Relaxed structures from a DFT study of interstitial H near the interface of amorphous Al2O3 on amorphous InGaZn4O7

They can include metastable forms and reference structures, such as a clean host or a free molecule. Learned potentials proposed many of the starting structures, and made any amorphous part.

A periodic cell (Al104Ga22In22O310Zn88), relaxed in HSE06:
546
Lattice="11 11 0 -11 11 0 0 0 25.5228" pbc="T T T"
Zn 3.569 4.389 0.035
Al -7.38 12.345 0.033
Al 3.62 12.345 0.033
Zn 3.57 15.389 0.035
Zn 0.559 1.342 0.184
O -2.436 7.761 0.165
Zn 0.559 12.342 0.184
O -5.483 14.882 0.162
O 5.517 14.882 0.162
O -2.436 18.761 0.165
Al -0.308 4.588 0.327
Al -0.308 15.588 0.327
Zn 2.242 6.974 0.358
Zn -0.48 7.908 0.419
Zn -5.908 8.634 0.362
Zn 5.092 8.634 0.362
Zn 2.242 17.974 0.358
Zn -0.48 18.908 0.419
Ga -4.354 11.498 0.494
Ga 6.646 11.498 0.494
O -3.995 9.73 0.563
O 7.005 9.73 0.563
In -3.422 5.827 0.659
In -3.422 16.827 0.659
O -7.797 8.841 0.766
O 3.203 8.841 0.766
O 3 5.613 1.42
O -4.986 7.203 1.413
O 6.014 7.203 1.413
Zn -2.378 13.294 1.412
Zn 8.622 13.294 1.412
O 3 16.613 1.42
O -7.04 12.859 1.69
O 3.96 12.86 1.69
O -0.562 1.556 1.825
O -0.562 12.556 1.825
O -3.225 3.98 2.056
O -0.126 4.48 2.11
O 0.872 7.603 2.089
In -3.25 8.454 2.101
In 7.75 8.454 2.101
O -4.129 12.361 2.099
O 6.871 12.361 2.099
O -3.225 14.98 2.056
O -0.126 15.48 2.11
O 0.872 18.603 2.089
In -5.277 14.197 2.259
In 5.723 14.197 2.259
Zn 4.466 6.524 2.374
Zn 4.466 17.524 2.374
O -2.341 6.588 2.545
O -2.341 17.588 2.545
Zn 1.368 5.702 2.567
Zn -8.63 8.903 2.607
Zn 2.37 8.903 2.607
Zn 1.368 16.702 2.567
Zn -0.276 10.898 2.797
Zn 10.724 10.898 2.797
O -1.46 9.361 2.94
O -1.46 20.361 2.94
O -9.315 10.685 3.04
O 1.685 10.685 3.04
Ga -7.941 11.962 3.048
Ga 3.059 11.962 3.048
Zn 0.339 2.798 3.152
Zn 0.339 13.798 3.152
O 4.876 4.876 3.303
O 4.876 15.876 3.303
Zn -0.506 7.698 3.534
Zn -0.506 18.698 3.534
In -2.059 4.826 3.634
O -7.201 7.915 3.617
O 3.798 7.915 3.617
O -4.041 9.58 3.627
O 6.959 9.58 3.627
In -2.059 15.826 3.634
O 2.183 2.451 3.793
O -6.594 11.017 3.843
O 4.406 11.017 3.843
O 2.183 13.451 3.793
Zn -4.689 11.644 3.851
Zn 6.311 11.644 3.851
O 1.963 5.464 4.442
Zn -5.708 8.94 4.438
Zn 5.292 8.94 4.438
O -5.45 13.544 4.358
O 5.55 13.544 4.358
O 1.963 16.464 4.442
In 3.444 3.861 4.631
Ga -2.36 10.005 4.586
Ga 8.64 10.005 4.586
In 3.444 14.861 4.631
O -0.786 3.401 4.682
O -0.786 14.401 4.682
Zn -5.241 5.715 4.833
O -0.727 11.157 4.783
O 10.273 11.157 4.783
Zn -5.24 16.715 4.833
O 0.924 8.378 4.862
O 0.924 19.378 4.862
O -1.035 6.304 5.017
O -1.035 17.304 5.017
Zn 2.611 7.316 5.075
Zn 2.611 18.316 5.075
Zn -9.987 10.322 5.205
Zn 1.013 10.322 5.205
O -3.416 5.017 5.278
O -3.416 16.017 5.278
O -3.329 11.418 5.353
O 7.671 11.417 5.353
O -4.654 7.366 5.559
O 6.346 7.366 5.559
In 0.39 4.833 5.734
Zn -6.74 11.47 5.729
Zn 4.26 11.47 5.729
In 0.39 15.833 5.734
O -2.075 8.622 5.768
O -2.075 19.622 5.768
Ga -2.878 6.86 5.903
Zn -1.582 12.536 5.938
Zn 9.418 12.536 5.938
Ga -2.878 17.86 5.903
O -6.358 15.639 6.083
O 4.642 15.639 6.083
O -5.911 9.74 6.196
O 5.089 9.74 6.196
O -8.592 11.227 6.209
O 2.408 11.227 6.209
In -4.552 14.219 6.182
In 6.448 14.219 6.182
In -0.26 7.935 6.591
In -0.26 18.935 6.591
O 1.804 3.587 6.678
O 1.804 14.588 6.678
O 3.244 7.73 6.849
O 3.243 18.73 6.849
Zn -4.368 10.805 6.912
Zn 6.632 10.805 6.912
Zn 1.518 1.664 7.037
O -5.627 12.458 7.022
O 5.373 12.458 7.022
Zn 1.518 12.664 7.037
O -2.813 13.454 7.144
O 8.187 13.454 7.144
Zn -5.678 8.132 7.231
Zn 5.322 8.132 7.231
O 0.56 6.162 7.418
O 0.56 17.162 7.418
O 0.734 9.472 7.481
Zn -8.235 9.589 7.454
Zn 2.765 9.589 7.454
O 0.734 20.472 7.481
O -0.299 1.472 7.601
O -0.299 12.472 7.601
O -2.265 6.91 7.725
O -2.265 17.91 7.725
Zn 4.687 5.119 7.972
Zn 4.687 16.119 7.972
Zn 2.326 6.79 8.239
O -4.742 15.046 8.189
O 6.258 15.046 8.189
Zn 2.326 17.79 8.239
Ga 1.972 3.838 8.532
O -5.397 6.76 8.539
O 5.603 6.76 8.539
O -4.232 9.653 8.453
O 6.768 9.654 8.453
Ga 1.972 14.838 8.532
Zn -1.297 2.861 8.552
Zn -6.762 12.185 8.581
Zn 4.238 12.185 8.581
Zn -1.297 13.861 8.552
Zn 0.04 10.831 8.651
Zn 0.04 21.831 8.651
Zn -3.688 5.632 8.835
Zn -4.005 13.371 8.805
Zn 6.995 13.371 8.805
Zn -3.688 16.632 8.835
O -7.163 10.303 8.925
O 3.837 10.303 8.925
O -8.44 13.124 8.9
O 2.56 13.124 8.9
Zn -0.748 5.724 8.96
Zn -0.748 16.724 8.96
O 3.119 5.125 9.116
In -2.669 8.517 9.134
In 8.331 8.517 9.134
O 3.119 16.125 9.116
O -2.209 4.472 9.348
O -2.209 15.472 9.348
O 0.4 4.015 9.428
O 0.4 15.015 9.428
O -1.493 10.126 9.702
O 9.507 10.126 9.702
O 2.362 7.742 9.86
O -5.314 12.409 9.936
O 5.686 12.409 9.936
O 2.362 18.742 9.86
Zn -5.293 10.245 10.096
Zn 5.707 10.245 10.096
O -2.438 13.046 10.082
O 8.562 13.046 10.082
O -0.54 7.124 10.277
O -9.825 10.966 10.258
O 1.175 10.966 10.258
O -0.54 18.124 10.277
O -3.456 7.097 10.414
Zn -5.465 7.28 10.402
Zn 5.535 7.28 10.402
O -3.456 18.097 10.414
In -8.148 9.615 10.694
In 2.852 9.615 10.694
Ga -2.431 11.375 10.827
Ga 8.569 11.374 10.827
In -8.854 12.692 10.983
In 2.146 12.692 10.983
Ga -2.574 3.681 11.113
Ga 1.099 7.264 11.071
Ga -2.574 14.681 11.113
Ga 1.099 18.264 11.071
Zn 3.476 5.105 11.237
O -6.234 8.846 11.244
O 4.766 8.846 11.244
Zn 3.476 16.105 11.237
Zn 0.409 4.403 11.393
Zn -0.212 9.971 11.403
O -3.821 10.394 11.379
O 7.179 10.394 11.379
Ga -5.594 13.472 11.4
Ga 5.406 13.472 11.4
O -4.391 14.892 11.365
O 6.608 14.892 11.365
Zn 0.409 15.403 11.393
Zn -0.212 20.971 11.403
O -7.295 14.182 11.499
O 3.705 14.182 11.499
Zn -2.012 6.96 11.732
Zn -2.011 17.96 11.732
O -7.518 11.316 11.825
O 3.482 11.316 11.825
O -1.4 4.934 11.851
O -6.05 6.145 11.949
O 4.95 6.145 11.949
O -1.4 15.934 11.851
O 1.204 8.815 12.048
O 1.204 19.815 12.048
O 1.714 5.771 12.057
O 1.714 16.771 12.057
O 0.732 2.658 12.16
O -1.203 11.43 12.172
O 9.797 11.43 12.172
O 0.732 13.658 12.16
O -1.588 8.655 12.656
O -1.588 19.655 12.656
Zn -4.528 5.299 12.786
Zn -4.528 16.299 12.786
O -2.535 2.637 12.897
O -2.535 13.637 12.897
Zn -6.264 7.855 12.983
Zn 4.736 7.855 12.983
Zn -3.248 9.588 13.033
Zn 7.752 9.588 13.033
Ga -0.808 1.975 13.127
O -5.371 12.635 13.139
O 5.629 12.635 13.139
Ga -0.807 12.975 13.127
Al -6.884 11.538 13.424
Al 4.116 11.538 13.424
O -2.999 6.241 13.619
O -2.999 17.241 13.619
Zn 0.029 8.584 13.699
Zn 0.029 19.584 13.699
Zn -1.332 5.289 13.803
Zn -1.332 16.288 13.803
O 3.014 7.54 13.889
O 3.014 18.54 13.889
Al 2.014 6.076 14.04
Al 2.014 17.076 14.04
O -4.656 8.333 14.109
O 6.344 8.333 14.109
Ga -3.882 13.421 14.12
Ga 7.118 13.421 14.12
Zn -6.688 14.254 14.091
Zn 4.312 14.254 14.091
Zn 1.566 2.7 14.155
O 2.733 4.436 14.239
O 0.232 6.676 14.241
Zn 1.566 13.7 14.155
O 2.733 15.436 14.239
O 0.231 17.676 14.241
O -6.771 9.992 14.346
O 4.229 9.992 14.346
O -7.815 12.666 14.29
O 3.185 12.666 14.29
O -4.812 15.067 14.346
O 6.188 15.067 14.346
O 0.194 1.254 14.43
O -0.452 3.745 14.401
O 0.194 12.254 14.43
O -0.452 14.745 14.401
O -3.783 10.642 14.619
O 7.217 10.642 14.619
O 1.244 9.636 14.849
O 1.244 20.636 14.849
Al -3.433 7.319 14.979
Al -8.14 8.926 14.954
Al 2.86 8.926 14.954
Al -3.433 18.319 14.979
Al -5.207 9.767 15.259
Al 5.793 9.767 15.259
Al -10.629 11.009 15.568
Al 0.371 11.009 15.568
O -3.2 12.89 15.775
O 7.8 12.89 15.775
O -1.966 7.834 15.851
O -1.966 18.834 15.851
O 4.347 5.691 16.018
O 1.829 6.012 15.997
O -1.282 10.428 15.969
O 9.718 10.428 15.969
Al -2.871 11.183 15.991
Al 8.129 11.183 15.991
O 4.347 16.691 16.018
O 1.829 17.012 15.997
Al -0.233 3.785 16.118
Al 0.197 6.713 16.063
Al -0.233 14.785 16.118
Al -5.104 15.778 16.062
Al 5.896 15.778 16.062
Al 0.197 17.713 16.063
Al 2.965 4.44 16.153
O -4.19 6.378 16.234
O -6.408 14.245 16.168
O 4.592 14.245 16.168
Al 2.965 15.44 16.153
O -4.19 17.378 16.234
O 1.498 3.264 16.268
O 1.498 14.264 16.268
O -0.893 5.428 16.594
O -7.819 8.415 16.598
O 3.181 8.415 16.598
O -5.668 11.166 16.562
O 5.332 11.166 16.562
O -0.893 16.428 16.594
O -4.644 8.9 16.704
O 6.356 8.9 16.704
O -3.602 4.161 16.98
Al -1.269 8.967 16.973
O -3.602 15.161 16.98
Al -1.269 19.967 16.973
O 0.331 8.192 17.073
O -10.089 11.549 17.069
O 0.911 11.549 17.069
Al -6.157 12.784 17.119
Al 4.843 12.784 17.119
O 0.331 19.192 17.073
O -1.149 2.887 17.249
O -1.149 13.887 17.249
Al 3.506 6.493 17.41
Al 3.506 17.493 17.41
Al 1.622 2.007 17.538
Al -2.45 5.37 17.544
Al 1.622 13.007 17.538
Al -3.035 13.543 17.527
Al 7.965 13.543 17.527
Al -2.45 16.37 17.544
O -3.264 11.006 17.733
O 7.736 11.006 17.733
Al -4.583 7.457 17.795
Al 6.417 7.457 17.795
Al 1.921 8.651 17.836
Al 1.921 19.651 17.836
O 3.068 4.73 17.938
O -7.712 12.536 17.948
O 3.288 12.536 17.948
O 3.068 15.73 17.938
Al -4.919 10.244 17.979
Al 6.081 10.244 17.979
O -4.829 13.341 18.211
O 6.171 13.341 18.211
O -5.982 6.564 18.44
O 5.018 6.564 18.44
O -3.222 6.599 18.568
O 2.416 7.195 18.629
O -3.222 17.599 18.568
O 2.416 18.195 18.629
O -1.514 9.433 18.672
O -1.514 20.433 18.672
O -8.786 10.035 18.842
O 2.214 10.035 18.842
O 1.094 2.946 18.931
O 1.094 13.946 18.931
Al -0.803 3.077 19.103
O -1.833 4.578 19.099
O -5.013 8.821 19.081
O 5.987 8.821 19.081
O -2.208 12.899 19.085
O 8.792 12.899 19.085
Al -0.803 14.077 19.103
O -1.834 15.578 19.099
Al -2.06 11.139 19.238
Al 8.94 11.139 19.238
O -5.913 11.131 19.324
O 5.087 11.131 19.324
Al -7.673 11.338 19.25
Al 3.327 11.338 19.25
Al 2.51 4.188 19.491
Al 2.51 15.188 19.491
Al -5.26 14.101 19.722
Al 5.739 14.101 19.722
O -4.55 4.694 20.055
O 1.138 5.294 20.075
Al -5.81 5.934 20.079
Al 5.19 5.934 20.079
Al -0.995 8.508 20.066
O -7.056 14.111 20.107
O 3.945 14.11 20.107
O -4.55 15.694 20.055
O 1.138 16.294 20.075
Al -0.995 19.508 20.066
Al -2.821 5.629 20.151
O 0.731 8.412 20.151
Al -2.821 16.629 20.151
O 0.731 19.412 20.151
Al 2.03 6.958 20.336
O -0.327 11.253 20.263
O 10.674 11.253 20.263
Al 2.03 17.958 20.336
Al -9.821 10.146 20.423
Al 1.179 10.146 20.423
O -1.671 7.002 20.465
O -1.671 18.002 20.465
O 3.571 5.578 20.639
Al -5.953 8.642 20.57
Al 5.047 8.642 20.57
O -3.243 10.811 20.557
O 7.757 10.811 20.557
O 3.571 16.578 20.639
O -8.554 11.42 20.788
O 2.446 11.42 20.788
O -0.47 3.028 20.942
Al -4.895 11.345 20.857
Al 6.105 11.345 20.857
O -0.47 14.028 20.942
O -7.681 8.332 20.976
O 3.319 8.332 20.976
O -5.096 13.068 21.145
O 5.904 13.068 21.145
O -5.142 7.156 21.19
O 5.858 7.156 21.19
Al 0.57 4.358 21.423
Al 0.57 15.358 21.423
O -1.48 9.19 21.645
O -1.48 20.19 21.645
Al -0.253 1.427 21.666
O -5.698 9.987 21.657
O 5.302 9.987 21.657
Al -0.253 12.427 21.666
Al -6.74 13.631 21.845
Al 4.26 13.631 21.845
O 2.188 3.761 22.041
O -2.626 5.549 22.021
O 2.188 14.761 22.041
O -2.626 16.549 22.021
O 1.84 6.639 22.138
O 1.84 17.639 22.138
Al -1.971 7.297 22.187
Al -2.591 10.491 22.224
Al 8.409 10.491 22.224
Al -1.972 18.297 22.187
O -10.052 10.078 22.358
O 0.948 10.078 22.358
Al 3.284 5.333 22.506
O -1.762 12.13 22.523
O 9.238 12.13 22.523
Al 3.285 16.333 22.506
Al -8.65 11.321 22.577
Al 2.35 11.321 22.577
Al -8.016 8.064 22.744
Al 2.984 8.064 22.744
O -7.04 12.148 22.768
O 3.96 12.148 22.768
O -6.285 15.078 22.819
O 4.715 15.078 22.819
O 1.069 1.619 22.928
O 1.069 12.619 22.928
O -0.214 4.816 22.958
O -3.365 7.931 23.008
O 7.635 7.931 23.008
O -4.159 11.324 22.991
O 6.841 11.324 22.991
O -0.214 15.816 22.958
Al -5.022 7.213 23.081
Al 5.978 7.213 23.081
O -6.784 6.822 23.16
O 4.216 6.821 23.16
Al -2.044 4.588 23.338
O -0.56 7.493 23.265
Al -2.044 15.588 23.338
O -0.56 18.493 23.265
Al -0.383 9.308 23.363
Al -5.93 10.566 23.379
Al 5.07 10.566 23.379
O -3.441 14.381 23.399
O 7.559 14.381 23.399
Al -0.383 20.308 23.363
O -7.741 9.846 23.478
O 3.259 9.846 23.478
Al -3.098 12.661 23.545
Al 7.902 12.661 23.545
Al 0.823 6.357 23.647
Al 0.823 17.357 23.647
Al 1.647 3.267 23.766
Al 1.647 14.267 23.766
O -2.034 9.946 23.888
O 8.966 9.946 23.888
Al -4.956 15.216 24.001
Al 6.044 15.216 24.001
O 2.279 5.089 24.082
O -5.244 8.866 24.081
O 5.756 8.866 24.081
O 2.279 16.089 24.082
O -4.46 5.876 24.212
O 1.942 7.868 24.212
O -4.46 16.876 24.212
O 1.942 18.868 24.212
Al -3.299 8.89 24.546
Al 7.701 8.89 24.546
O -7.988 13.734 24.761
O 3.012 13.734 24.761
Al -8.879 9.571 24.993
Al 2.121 9.57 24.993
O 0.391 3.166 25.088
O -1.921 4.746 25.118
O 0.301 9.536 25.072
O -5.952 11.411 25.075
O 5.049 11.411 25.075
O 0.392 14.166 25.088
O -1.921 15.746 25.118
O 0.3 20.535 25.072
O -2.983 12.473 25.267
O 8.017 12.473 25.267
O 0.348 6.155 25.414
O 0.348 17.155 25.414
O -8.825 11.319 25.494
O 2.175 11.319 25.494
